Relaxed structures from a DFT study of the (31-43) twin boundary in hcp Re

They can include metastable forms and reference structures, such as a clean host or a free molecule. Learned potentials proposed many of the starting structures, and made any amorphous part.

One form of the boundary (Re80), relaxed in r2SCAN:
80
Lattice="5.2457 0 0 1.6198 9.2605 0 0 0 24.6205" pbc="T T T"
Re 4.842 8.369 0.215
Re 5.072 1.028 0.441
Re 2.479 1.696 0.863
Re 4.454 3.656 0.986
Re 1.804 4.245 1.495
Re 3.669 6.266 1.569
Re 6.304 6.871 2.028
Re 2.99 8.876 2.15
Re 3.865 0.219 2.748
Re 0.579 2.161 2.938
Re 3.257 2.733 3.245
Re 5.255 4.85 3.337
Re 2.565 5.34 3.922
Re 4.26 7.265 4.061
Re 1.696 7.983 4.26
Re 1.95 0.602 4.687
Re 4.595 1.237 5.439
Re 1.822 3.119 5.364
Re 4.42 3.788 5.419
Re 6.079 5.988 5.803
Re 4.952 8.284 6.344
Re 2.313 8.274 6.673
Re 3.317 5.789 6.831
Re 1.642 1.277 7.522
Re 0.858 4.107 7.487
Re 3.477 3.15 7.7
Re 4.28 0.59 8.276
Re 3.972 7.832 8.641
Re 1.245 7.07 8.739
Re 4.523 5.233 9.167
Re 5.418 2.598 9.611
Re 2.072 4.627 9.652
Re 2.761 1.998 10.097
Re 0.842 0.057 10.172
Re 5.209 8.717 10.753
Re 3.136 6.751 10.91
Re 5.813 6.129 11.368
Re 3.94 4.094 11.508
Re 4.654 1.539 12.026
Re 1.321 3.518 11.981
Re 2.023 0.891 12.526
Re 1.794 8.233 12.751
Re 4.387 7.564 13.174
Re 2.411 5.604 13.297
Re 5.062 5.016 13.806
Re 3.196 2.995 13.879
Re 0.562 2.389 14.338
Re 3.875 0.385 14.46
Re 3.001 9.041 15.059
Re 6.286 7.1 15.248
Re 1.61 4.41 15.647
Re 3.608 6.528 15.555
Re 4.3 3.92 16.232
Re 2.605 1.996 16.371
Re 5.169 1.277 16.57
Re 4.916 8.659 16.997
Re 2.445 5.473 17.729
Re 5.044 6.142 17.674
Re 2.271 8.023 17.749
Re 0.787 3.272 18.113
Re 1.914 0.976 18.654
Re 4.552 0.986 18.983
Re 3.548 3.472 19.141
Re 6.008 5.154 19.798
Re 5.224 7.983 19.832
Re 3.389 6.111 20.011
Re 2.585 8.67 20.587
Re 2.894 1.428 20.951
Re 5.62 2.191 21.049
Re 2.342 4.028 21.478
Re 1.448 6.663 21.921
Re 4.793 4.633 21.962
Re 4.105 7.263 22.407
Re 6.024 9.203 22.482
Re 1.656 0.544 23.063
Re 3.729 2.51 23.22
Re 1.053 3.131 23.678
Re 2.926 5.167 23.818
Re 5.544 5.742 24.292
Re 2.211 7.722 24.336

One form of the boundary (Re80), relaxed in r2SCAN:
80
Lattice="5.2457 0 0 1.6198 9.2605 0 0 0 24.5828" pbc="T T T"
Re 3.676 0.018 0.284
Re 5.547 1.977 0.411
Re 2.982 2.592 0.781
Re 4.887 4.613 0.945
Re 2.165 5.245 1.484
Re 4.146 7.158 1.606
Re 1.584 7.746 2.013
Re 1.814 0.556 2.201
Re 4.355 1.191 2.822
Re 1.048 3.084 2.806
Re 3.606 3.756 3.034
Re 5.607 5.627 3.584
Re 5.046 8.261 3.871
Re 3.094 6.252 4.034
Re 2.383 8.722 4.298
Re 2.167 1.488 4.974
Re 4.741 3.076 5.056
Re 2.008 4.202 5.153
Re 4.456 0.648 5.887
Re 1.386 7.087 6.11
Re 4.118 7.902 6.17
Re 4.765 5.267 6.469
Re 0.596 2.784 7.298
Re 2.261 4.927 7.473
Re 3.116 2.257 7.59
Re 1.161 0.263 7.687
Re 5.506 8.886 8.27
Re 3.443 6.953 8.441
Re 5.944 6.291 8.883
Re 4.257 4.266 9.043
Re 4.908 1.68 9.617
Re 1.595 3.634 9.618
Re 2.285 1.061 10.022
Re 2.06 8.387 10.238
Re 4.681 7.786 10.75
Re 2.711 5.774 10.809
Re 5.366 5.175 11.353
Re 3.52 3.188 11.483
Re 0.857 2.538 11.92
Re 4.164 0.576 12.044
Re 3.19 9.243 12.576
Re 1.319 7.284 12.702
Re 3.884 6.669 13.072
Re 1.979 4.648 13.237
Re 4.7 4.015 13.776
Re 2.719 2.103 13.897
Re 5.281 1.514 14.304
Re 5.052 8.705 14.493
Re 5.818 6.176 15.097
Re 2.511 8.07 15.113
Re 3.26 5.505 15.325
Re 1.259 3.634 15.875
Re 1.82 1 16.162
Re 3.771 3.009 16.325
Re 4.482 0.538 16.589
Re 2.125 6.185 17.347
Re 4.699 7.773 17.265
Re 4.858 5.058 17.444
Re 2.409 8.612 18.179
Re 5.479 2.174 18.401
Re 2.747 1.359 18.461
Re 2.101 3.993 18.76
Re 6.269 6.477 19.589
Re 4.604 4.334 19.765
Re 3.75 7.004 19.881
Re 5.705 8.997 19.978
Re 1.36 0.374 20.561
Re 3.423 2.307 20.733
Re 0.922 2.97 21.175
Re 2.609 4.995 21.334
Re 5.271 5.626 21.909
Re 1.957 7.581 21.908
Re 4.581 8.199 22.314
Re 4.805 0.873 22.53
Re 2.184 1.475 23.041
Re 4.154 3.486 23.1
Re 1.499 4.085 23.644
Re 3.346 6.073 23.774
Re 6.008 6.723 24.212
Re 2.702 8.684 24.335

One form of the boundary (Re80), relaxed in r2SCAN:
80
Lattice="5.2457 0 0 1.6198 9.2605 0 0 0 24.565" pbc="T T T"
Re 6.302 6.766 0.055
Re 3.68 7.396 0.54
Re 3.952 0.116 0.668
Re 1.269 0.729 1.184
Re 3.271 2.694 1.245
Re 0.659 3.291 1.747
Re 2.506 5.3 1.853
Re 5.138 5.905 2.374
Re 1.836 7.9 2.412
Re 4.409 8.536 2.953
Re 4.656 1.212 3.245
Re 4.08 3.873 3.494
Re 2.059 1.804 3.619
Re 1.467 4.403 4.201
Re 3.057 6.338 4.477
Re 5.7 7.199 4.686
Re 2.585 8.973 4.752
Re 3.34 2.714 5.664
Re 4.848 4.962 5.751
Re 0.616 2.382 5.883
Re 3.866 0.173 6.021
Re 1.597 7.176 6.976
Re 1.469 0.161 7.105
Re 2.06 4.636 7.211
Re 4.12 6.862 7.244
Re 2.734 2.151 8.106
Re 4.717 4.102 8.065
Re 5.262 1.508 8.623
Re 5.178 8.781 8.74
Re 5.831 6.155 9.269
Re 2.515 8.148 9.302
Re 3.191 5.56 9.687
Re 1.342 3.595 9.872
Re 3.933 2.979 10.448
Re 1.981 0.989 10.516
Re 4.645 0.368 11.067
Re 4.387 7.65 11.132
Re 1.755 7.031 11.617
Re 5.055 5.06 11.682
Re 2.476 4.465 12.23
Re 0.564 2.494 12.338
Re 3.185 1.865 12.822
Re 2.913 9.145 12.951
Re 3.595 6.566 13.528
Re 5.596 8.531 13.467
Re 6.206 5.97 14.03
Re 4.359 3.961 14.136
Re 5.03 1.361 14.695
Re 1.727 3.355 14.657
Re 2.457 0.724 15.236
Re 2.209 8.048 15.527
Re 2.785 5.388 15.776
Re 4.807 7.457 15.901
Re 5.398 4.857 16.484
Re 3.808 2.922 16.76
Re 4.28 0.288 17.035
Re 1.165 2.061 16.968
Re 3.526 6.546 17.947
Re 2.017 4.299 18.034
Re 6.25 6.879 18.165
Re 3 9.087 18.304
Re 5.269 2.085 19.259
Re 5.397 9.099 19.388
Re 2.746 2.399 19.527
Re 4.805 4.625 19.493
Re 2.148 5.159 20.348
Re 4.131 7.109 20.389
Re 1.603 7.752 20.905
Re 1.687 0.48 21.023
Re 4.351 1.113 21.585
Re 1.034 3.105 21.552
Re 3.674 3.7 21.969
Re 5.523 5.666 22.154
Re 2.933 6.281 22.731
Re 4.884 8.271 22.798
Re 2.221 8.892 23.349
Re 2.479 1.611 23.414
Re 5.111 2.229 23.899
Re 1.81 4.2 23.965
Re 4.389 4.795 24.512

One form of the boundary (Re166), relaxed in r2SCAN:
166
Lattice="10.4913 0 0 -3.6259 9.2605 0 0 0 25.6003" pbc="T T T"
Re 2.726 0.038 0.486
Re 8.003 0.029 0.472
Re 4.63 1.978 0.547
Re -0.6 2.007 0.629
Re 7.245 2.586 1.014
Re 3.889 4.593 1.031
Re 2.027 2.608 1.061
Re -1.293 4.585 1.177
Re 1.282 5.22 1.652
Re 6.66 5.169 1.669
Re 3.179 7.173 1.707
Re -2.088 7.178 1.845
Re 0.491 7.792 2.241
Re 6.067 0.43 2.299
Re 5.848 7.851 2.294
Re 0.837 0.589 2.434
Re 5.388 3.166 2.864
Re 8.618 1.132 2.966
Re 3.509 1.175 2.973
Re 0.259 3.168 3.051
Re 4.753 5.769 3.235
Re 2.898 3.758 3.354
Re 8.095 3.593 3.541
Re -0.625 5.647 3.656
Re 2.094 6.36 3.963
Re -1.41 8.356 4.185
Re 7.283 6.326 4.319
Re 3.909 8.278 4.348
Re 6.102 1.521 4.561
Re 6.541 8.846 4.628
Re 1.17 8.563 4.724
Re 1.584 1.783 4.888
Re 6.546 3.976 5.505
Re 1.624 4.41 5.479
Re 4.181 5.578 5.566
Re 4.018 2.803 5.728
Re 8.24 1.358 5.84
Re -0.815 3.49 5.783
Re -0.382 6.623 5.958
Re 3.025 0.272 6.429
Re 5.075 7.971 6.655
Re 0.135 0.807 6.788
Re 2.389 7.22 6.826
Re 5.58 0.64 6.88
Re -2.624 7.488 6.982
Re 6.055 5.635 7.377
Re 1.477 2.752 7.733
Re 8.571 4.874 7.66
Re 0.748 5.249 7.694
Re 6.646 2.863 7.796
Re 3.354 4.745 7.809
Re 3.966 2.161 8.389
Re 9.163 2.219 8.394
Re 7.453 0.171 8.464
Re 2.03 0.186 8.694
Re 1.06 8.82 8.996
Re -0.891 6.922 9.071
Re 4.331 6.871 9.09
Re 6.339 8.844 9.056
Re 1.831 6.332 9.649
Re 7.103 6.294 9.629
Re 5.169 4.274 9.669
Re -0.161 4.21 9.793
Re 2.527 3.68 10.202
Re 7.76 3.702 10.185
Re 0.581 1.73 10.308
Re 5.846 1.68 10.289
Re 8.494 1.098 10.834
Re 3.246 1.097 10.854
Re 2.999 8.421 10.937
Re -2.273 8.361 11.031
Re 5.586 7.749 11.416
Re 0.329 7.761 11.434
Re 3.693 5.781 11.503
Re -1.575 5.786 11.563
Re 1.05 5.145 12.027
Re 6.306 5.169 12.033
Re 4.421 3.193 12.092
Re -0.864 3.17 12.173
Re 1.761 2.553 12.645
Re 7.03 2.576 12.634
Re 5.136 0.595 12.713
Re -0.163 0.583 12.769
Re 2.236 7.282 13.347
Re -1.137 9.231 13.272
Re 4.139 9.222 13.286
Re 7.465 7.254 13.429
Re 2.976 4.668 13.831
Re -0.38 6.674 13.814
Re 4.839 6.653 13.862
Re 8.159 4.676 13.977
Re 3.686 2.087 14.507
Re 5.583 4.041 14.452
Re 0.206 4.092 14.469
Re 8.953 2.082 14.645
Re 6.375 1.468 15.041
Re 1.018 1.409 15.094
Re 0.799 8.83 15.099
Re 6.029 8.671 15.234
Re 1.478 6.094 15.664
Re -1.752 8.129 15.766
Re 3.357 8.085 15.773
Re 6.606 6.092 15.851
Re 2.113 3.492 16.035
Re 3.967 5.503 16.154
Re -1.23 5.667 16.341
Re 7.49 3.613 16.456
Re 4.771 2.901 16.763
Re 8.275 0.905 16.985
Re 2.957 0.983 17.148
Re -0.418 2.935 17.12
Re 0.324 0.415 17.428
Re 0.764 7.74 17.361
Re 5.696 0.698 17.524
Re 5.281 7.478 17.688
Re 5.242 4.851 18.279
Re 0.319 5.285 18.306
Re 2.684 3.682 18.366
Re 2.848 6.458 18.529
Re 7.681 5.771 18.583
Re -1.375 7.903 18.64
Re 7.247 2.638 18.758
Re 3.841 8.989 19.229
Re 1.79 1.29 19.455
Re 4.476 2.041 19.627
Re 6.73 8.454 19.588
Re 1.286 8.621 19.68
Re 9.49 1.773 19.782
Re 0.81 3.625 20.177
Re 6.118 4.011 20.495
Re -1.706 4.387 20.46
Re 5.388 6.509 20.533
Re 3.512 4.515 20.609
Re 0.219 6.398 20.596
Re -2.297 7.041 21.195
Re 2.9 7.099 21.189
Re -0.588 9.09 21.264
Re 4.836 9.074 21.494
Re 5.805 0.44 21.796
Re 0.526 0.417 21.856
Re 7.756 2.338 21.872
Re 2.535 2.39 21.89
Re 5.035 2.928 22.449
Re -0.238 2.967 22.429
Re 1.697 4.986 22.47
Re 7.026 5.051 22.593
Re -0.895 5.558 22.985
Re 4.338 5.581 23.002
Re 6.285 7.531 23.108
Re 1.02 7.58 23.089
Re -1.628 8.163 23.634
Re 3.866 0.84 23.737
Re 3.619 8.163 23.655
Re 9.138 0.9 23.831
Re 1.279 1.511 24.216
Re 6.537 1.5 24.234
Re 3.172 3.48 24.303
Re 8.441 3.474 24.363
Re 0.56 4.092 24.833
Re 5.815 4.115 24.827
Re 2.444 6.067 24.892
Re 7.729 6.091 24.974
Re -0.164 6.684 25.434
Re 5.104 6.707 25.445
Re 1.729 8.665 25.513
Re 7.028 8.677 25.57

The cleaved cell (Re80), relaxed in r2SCAN:
80
Lattice="5.2457 0 0 1.6198 9.2605 0 0 0 37.6205" pbc="T T F"
Re 0.817 3.304 6.835
Re 3.377 3.174 7.245
Re 1.529 0.999 7.407
Re 4.21 0.672 7.728
Re 4.279 7.894 7.948
Re 4.555 5.28 8.399
Re 1.54 7.188 8.373
Re 1.924 4.614 8.851
Re 5.36 2.683 9.172
Re 2.762 2.005 9.57
Re 0.878 0.031 9.724
Re 5.129 8.689 10.146
Re 3.217 6.722 10.322
Re 5.812 6.103 10.727
Re 3.917 4.172 10.862
Re 1.302 3.532 11.379
Re 4.649 1.522 11.507
Re 2.035 0.903 12.011
Re 1.777 8.19 12.173
Re 4.379 7.568 12.587
Re 2.43 5.617 12.715
Re 5.038 4.998 13.184
Re 3.206 3.017 13.298
Re 0.553 2.4 13.756
Re 3.881 0.388 13.9
Re 2.977 9.036 14.482
Re 6.297 7.097 14.665
Re 3.621 6.522 14.967
Re 1.601 4.435 15.067
Re 4.303 3.911 15.65
Re 2.583 2.006 15.772
Re 5.151 1.285 16.003
Re 4.919 8.665 16.423
Re 5.061 6.137 17.087
Re 2.467 5.447 17.16
Re 2.275 8.004 17.153
Re 0.789 3.265 17.542
Re 1.942 0.971 18.072
Re 4.593 0.951 18.42
Re 3.555 3.438 18.57
Re 6.01 5.15 19.217
Re 5.234 7.965 19.261
Re 3.401 6.1 19.429
Re 2.607 8.655 20.004
Re 2.908 1.406 20.373
Re 0.387 2.168 20.488
Re 2.348 4.009 20.894
Re 1.459 6.646 21.349
Re 4.795 4.605 21.374
Re 4.116 7.236 21.839
Re 6.039 9.179 21.908
Re 1.678 0.522 22.489
Re 3.728 2.493 22.646
Re 1.066 3.113 23.102
Re 2.93 5.144 23.247
Re 5.576 5.736 23.696
Re 2.208 7.699 23.786
Re 4.862 8.339 24.264
Re 5.098 1.007 24.458
Re 2.495 1.67 24.912
Re 4.446 3.641 25.03
Re 1.785 4.23 25.527
Re 3.71 6.242 25.603
Re 6.313 6.843 26.098
Re 2.965 8.829 26.228
Re 3.935 0.212 26.758
Re 0.616 2.142 26.903
Re 3.281 2.769 27.309
Re 5.162 4.744 27.485
Re 2.541 5.342 27.901
Re 4.417 7.314 28.046
Re 1.771 8 28.439
Re 1.967 0.665 28.776
Re 4.585 1.326 29.238
Re 1.583 3.241 29.251
Re 4.323 3.934 29.686
Re 5.867 5.983 29.892
Re 3.191 6.306 30.209
Re 5.034 8.485 30.379
Re 2.469 8.607 30.785

The cleaved cell (Re80), relaxed in r2SCAN:
80
Lattice="5.2457 0 0 1.6198 9.2605 0 0 0 37.6205" pbc="T T F"
Re 3.845 4.097 7.141
Re 2.176 1.939 7.175
Re 4.923 1.743 7.447
Re 4.981 8.938 7.635
Re 5.296 6.348 8.144
Re 2.164 8.322 8.085
Re 0.884 3.913 8.57
Re 2.763 5.814 8.664
Re 1.624 1.165 9.437
Re 3.595 3.167 9.379
Re 4.255 0.551 9.834
Re 3.983 7.887 10.015
Re 1.299 7.218 10.443
Re 4.661 5.269 10.575
Re 1.997 4.62 11.058
Re 5.455 2.679 11.181
Re 2.79 2.013 11.729
Re 0.872 0.023 11.833
Re 5.142 8.693 12.313
Re 3.208 6.72 12.409
Re 5.848 6.112 12.895
Re 3.934 4.128 12.987
Re 1.32 3.526 13.513
Re 4.673 1.542 13.611
Re 2.043 0.91 14.112
Re 1.788 8.211 14.288
Re 4.365 7.565 14.699
Re 2.445 5.615 14.833
Re 5.065 5.015 15.323
Re 3.23 3.022 15.417
Re 0.575 2.403 15.885
Re 3.902 0.389 16.014
Re 3.015 9.046 16.61
Re 6.308 7.102 16.773
Re 3.63 6.533 17.093
Re 1.625 4.432 17.19
Re 4.325 3.916 17.776
Re 2.607 2.008 17.899
Re 5.171 1.284 18.122
Re 4.937 8.664 18.549
Re 5.08 6.145 19.2
Re 2.486 5.452 19.274
Re 2.285 8.01 19.285
Re 0.804 3.267 19.67
Re 1.958 0.97 20.195
Re 4.603 0.968 20.543
Re 3.572 3.452 20.703
Re 6.032 5.171 21.325
Re 5.254 7.973 21.378
Re 3.417 6.102 21.55
Re 2.623 8.657 22.126
Re 2.912 1.406 22.498
Re 0.384 2.148 22.635
Re 2.332 3.999 23.019
Re 4.805 4.597 23.471
Re 1.471 6.637 23.48
Re 4.148 7.249 23.935
Re 6.054 9.182 24.024
Re 1.697 0.52 24.628
Re 3.735 2.497 24.764
Re 1.069 3.11 25.238
Re 2.969 5.143 25.355
Re 5.577 5.715 25.794
Re 2.24 7.685 25.861
Re 4.912 8.364 26.391
Re 5.081 1.02 26.583
Re 2.502 1.685 27.064
Re 4.414 3.647 27.177
Re 1.817 4.306 27.621
Re 3.732 6.25 27.787
Re 6.34 6.864 28.179
Re 3.053 8.849 28.243
Re 0.611 2.245 28.978
Re 3.966 0.327 29.053
Re 3.146 2.756 29.485
Re 5.265 4.76 29.549
Re 2.814 5.347 29.975
Re 4.402 7.425 30.167
Re 1.674 0.496 30.479
Re 1.646 7.592 30.457
